Relaxed structures: P42/nmc HfO2(001) on Pmc21 AlInN2(100) [wurtzite (11-20)]

5 cells of HfO2(001) on 2 of AlInN2(100), with [2-10] along [01-1]; the film is strained by +2.2% and −4.7% in the plane and +1.0% along its normal. The learned potential PET-MAD placed the film on the substrate, for up to three pairs of terminations. DFT then relaxed up to 6 Å on each side of the interface, with the rest of the substrate held and the rest of the film rigid, and the same atoms of each slab alone.

The strained slab of P42/nmc HfO2(001) alone (35 Hf and 70 O atoms), relaxed in r2SCAN+rVV10:
105
Lattice="5.3682 5.7621 0 -5.3682 5.7621 0 0 0 32" pbc="T T F"
O -0.482 0.958 7.127
O 0.591 4.416 7.126
O -2.629 5.569 7.126
O 1.666 7.874 7.126
O -1.556 9.026 7.125
Hf 0.098 2.715 8.008
Hf -3.122 3.868 8.007
Hf 4.393 5.019 8.008
Hf 1.172 6.173 8.008
Hf -2.049 7.325 8.007
O 1.613 1.844 8.963
O -1.609 2.996 8.962
O 2.685 5.302 8.962
O -0.535 6.455 8.962
O 0.539 9.911 8.962
O 0.52 3.919 9.844
O -2.7 5.071 9.844
O 4.814 6.223 9.844
O 1.593 7.376 9.844
O -1.627 8.53 9.844
Hf 2.006 2.98 10.833
Hf -1.215 4.132 10.833
Hf -4.435 5.285 10.833
Hf 3.079 6.437 10.833
Hf -0.141 7.59 10.833
O -1.734 2.418 11.787
O 2.561 4.723 11.787
O -0.66 5.876 11.787
O -3.881 7.028 11.787
O 0.414 9.333 11.787
O 0.409 3.557 12.415
O -2.812 4.709 12.415
O 4.704 5.861 12.415
O 1.482 7.014 12.415
O -1.738 8.166 12.415
Hf -0.131 1.829 13.396
Hf 0.942 5.286 13.396
Hf -2.279 6.439 13.396
Hf 2.016 8.744 13.396
Hf -1.205 9.896 13.396
O -1.742 2.406 14.478
O 2.552 4.711 14.478
O -0.668 5.863 14.478
O -3.889 7.016 14.478
O 0.405 9.32 14.478
O 0.406 3.558 14.957
O -2.815 4.71 14.957
O 4.701 5.863 14.957
O 1.48 7.015 14.957
O -1.741 8.168 14.957
Hf 2.016 2.981 16.04
Hf -1.205 4.133 16.04
Hf -4.426 5.286 16.04
Hf 3.09 6.438 16.04
Hf -0.131 7.59 16.04
O -1.741 2.405 17.05
O 2.553 4.71 17.05
O -0.668 5.862 17.05
O -3.889 7.015 17.05
O 0.406 9.32 17.05
O 0.405 3.558 17.592
O -2.816 4.71 17.592
O 4.7 5.862 17.592
O 1.479 7.015 17.592
O -1.742 8.167 17.592
Hf -0.131 1.829 18.602
Hf 0.942 5.286 18.602
Hf -2.279 6.439 18.602
Hf 2.016 8.744 18.602
Hf -1.205 9.896 18.602
O -1.738 2.417 19.663
O 2.557 4.722 19.663
O -0.664 5.875 19.663
O -3.885 7.027 19.663
O 0.409 9.332 19.663
O 0.411 3.566 20.233
O -2.81 4.718 20.233
O 4.705 5.871 20.233
O 1.484 7.023 20.233
O -1.737 8.176 20.233
Hf 2.012 2.968 21.285
Hf -1.209 4.12 21.285
Hf -4.43 5.273 21.285
Hf 3.086 6.425 21.285
Hf -0.135 7.578 21.285
O -1.733 2.39 22.232
O 2.562 4.695 22.232
O -0.659 5.848 22.232
O -3.88 7 22.232
O 0.414 9.305 22.232
O 0.415 3.541 22.97
O -2.805 4.694 22.97
O 4.71 5.846 22.97
O 1.489 6.998 22.97
O -1.732 8.151 22.97
Hf -0.125 1.813 23.879
Hf 0.949 5.27 23.879
Hf -2.272 6.423 23.879
Hf 2.022 8.727 23.879
Hf -1.198 9.88 23.879
O -1.735 2.388 24.889
O 2.56 4.693 24.889
O -0.661 5.845 24.889
O -3.882 6.997 24.889
O 0.412 9.302 24.889

The interface (24 Al, 35 Hf, 24 In, 48 N and 70 O atoms), relaxed in r2SCAN+rVV10:
201
Lattice="5.3682 5.7621 0 -5.3682 5.7621 0 0 0 51.2" pbc="T T F"
N 1.823 2.096 6.778
N -0.86 3.668 6.776
N 1.823 7.858 6.778
N -0.86 9.431 6.776
Al 0.074 2.176 7.091
Al -2.609 3.588 7.092
Al 2.759 3.588 7.092
Al 0.074 7.938 7.091
In -0.026 4.79 8.363
In -2.71 6.738 8.362
In 2.658 6.738 8.362
In -0.026 10.552 8.363
N -0.536 1.093 8.484
N -3.219 4.671 8.485
N 2.15 4.671 8.485
N -0.536 6.856 8.484
Al 0.015 1.969 10.12
N 1.902 2.084 10.072
N -0.781 3.679 10.071
Al -2.668 3.794 10.12
Al 2.7 3.794 10.12
Al 0.015 7.731 10.12
N 1.902 7.846 10.072
N -0.781 9.441 10.071
N -0.499 1.093 11.733
N -3.183 4.669 11.733
In 0.004 4.748 11.733
N 2.185 4.669 11.733
In -2.68 6.776 11.733
In 2.688 6.776 11.733
N -0.499 6.855 11.733
In 0.004 10.511 11.733
Al 0.011 1.957 13.377
N 1.888 2.109 13.377
N -0.796 3.653 13.377
Al -2.673 3.805 13.377
Al 2.695 3.805 13.377
Al 0.011 7.719 13.377
N 1.888 7.871 13.377
N -0.796 9.415 13.377
N -0.499 1.093 15.021
N -3.183 4.669 15.021
In 0.004 4.748 15.021
N 2.185 4.669 15.021
In -2.68 6.776 15.021
In 2.688 6.776 15.021
N -0.499 6.855 15.021
In 0.004 10.511 15.021
Al 0.011 1.957 16.665
N 1.888 2.109 16.665
N -0.796 3.653 16.665
Al -2.673 3.805 16.665
Al 2.695 3.805 16.665
Al 0.011 7.719 16.665
N 1.888 7.871 16.665
N -0.796 9.415 16.665
N -0.499 1.093 18.309
N -3.183 4.669 18.309
In 0.004 4.748 18.309
N 2.185 4.669 18.309
In -2.68 6.776 18.309
In 2.688 6.776 18.309
N -0.499 6.855 18.309
In 0.004 10.511 18.309
Al 0.011 1.957 19.953
N 1.888 2.109 19.953
N -0.796 3.653 19.953
Al -2.673 3.805 19.953
Al 2.695 3.805 19.953
Al 0.011 7.719 19.953
N 1.888 7.871 19.953
N -0.796 9.415 19.953
N -0.524 1.054 21.49
N -3.212 4.668 21.573
In 0.024 4.729 21.609
N 2.201 4.665 21.637
In -2.676 6.774 21.597
N -0.502 6.825 21.621
In 2.666 6.77 21.586
In -0.047 10.474 21.646
Al 0.044 1.887 23.106
N 1.896 2.157 23.242
N -0.768 3.573 23.225
Al -2.642 3.783 23.176
Al -0.063 7.63 23.323
N 1.825 7.867 23.272
N -0.842 9.325 23.32
Al 2.665 3.854 23.36
N -0.397 0.796 24.476
In 2.938 6.806 24.693
N -2.981 4.616 24.782
In 0.263 10.371 24.781
In -2.933 6.709 24.853
In -0.195 4.61 24.99
N 2.049 4.835 24.974
N -0.712 6.755 25.018
O 0.217 9.029 26.514
O -2.609 8.514 26.656
O -0.08 3.331 26.767
O -4.302 6.062 26.846
O 3.007 7.007 26.807
Hf -0.746 7.387 27.019
Hf 2.235 5.049 27.104
O 0.61 6.047 27.588
Hf 1.349 1.965 27.845
Hf -1.773 2.828 27.848
Hf 0.388 10.343 27.998
O 3.871 4.914 28.414
O -3.3 3.802 28.784
O -2.264 7.1 28.765
O -0.274 2.325 29.041
O 1.818 3.755 29.156
O -1.129 4.768 29.232
O -0.19 8.508 29.215
O 2.857 7.21 29.401
O -4.531 5.972 29.502
Hf -2.674 5.506 30.226
Hf -1.896 8.919 30.247
Hf 0.318 4.28 30.429
Hf 1.356 7.96 30.419
Hf -0.84 0.926 30.488
O 0.819 6.112 31.211
O 3.988 4.866 31.268
O -3.466 3.881 31.402
O -2.451 7.256 31.352
O -0.323 2.671 31.483
O 1.88 3.795 31.922
O -1.312 4.978 31.918
O -0.258 8.391 31.919
O -4.743 6.167 32.046
O 2.927 7.256 31.983
Hf 1.322 2.08 32.947
Hf -1.899 3.232 32.947
Hf 2.396 5.537 32.947
Hf -0.825 6.69 32.947
Hf 0.248 10.147 32.947
O -0.289 2.657 34.029
O -3.509 3.809 34.029
O 4.006 4.962 34.029
O 0.785 6.114 34.029
O -2.436 7.267 34.029
O 1.86 3.809 34.508
O -1.361 4.962 34.508
O -4.582 6.114 34.508
O 2.933 7.266 34.508
O -0.288 8.419 34.508
Hf -0.825 0.927 35.591
Hf 0.248 4.384 35.591
Hf -2.973 5.537 35.591
Hf 1.322 7.841 35.591
Hf -1.899 8.994 35.591
O -0.288 2.656 36.601
O -3.509 3.808 36.601
O 4.007 4.961 36.601
O 0.786 6.113 36.601
O -2.435 7.266 36.601
O 1.859 3.809 37.143
O -1.362 4.961 37.143
O -4.583 6.113 37.143
O 2.932 7.266 37.143
O -0.289 8.418 37.143
Hf 1.322 2.08 38.153
Hf -1.899 3.232 38.153
Hf 2.396 5.537 38.153
Hf -0.825 6.69 38.153
Hf 0.248 10.147 38.153
O -0.285 2.669 39.214
O -3.505 3.821 39.214
O 4.01 4.973 39.214
O 0.789 6.126 39.214
O -2.432 7.278 39.214
O 1.864 3.817 39.784
O -1.357 4.97 39.784
O -4.578 6.122 39.784
O 2.938 7.274 39.784
O -0.283 8.427 39.784
Hf -0.829 0.914 40.836
Hf 0.245 4.371 40.836
Hf -2.976 5.524 40.836
Hf 1.318 7.829 40.836
Hf -1.903 8.981 40.836
O -0.28 2.641 41.783
O -3.501 3.794 41.783
O 4.015 4.946 41.783
O 0.794 6.098 41.783
O -2.427 7.251 41.783
O 1.869 3.792 42.521
O -1.352 4.944 42.521
O -4.573 6.097 42.521
O 2.942 7.249 42.521
O -0.278 8.402 42.521
Hf 1.329 2.064 43.429
Hf -1.892 3.216 43.429
Hf 2.402 5.521 43.429
Hf -0.819 6.673 43.429
Hf 0.255 10.131 43.429
O -0.281 2.639 44.44
O -3.502 3.791 44.44
O 4.013 4.944 44.44
O 0.792 6.096 44.44
O -2.429 7.248 44.44
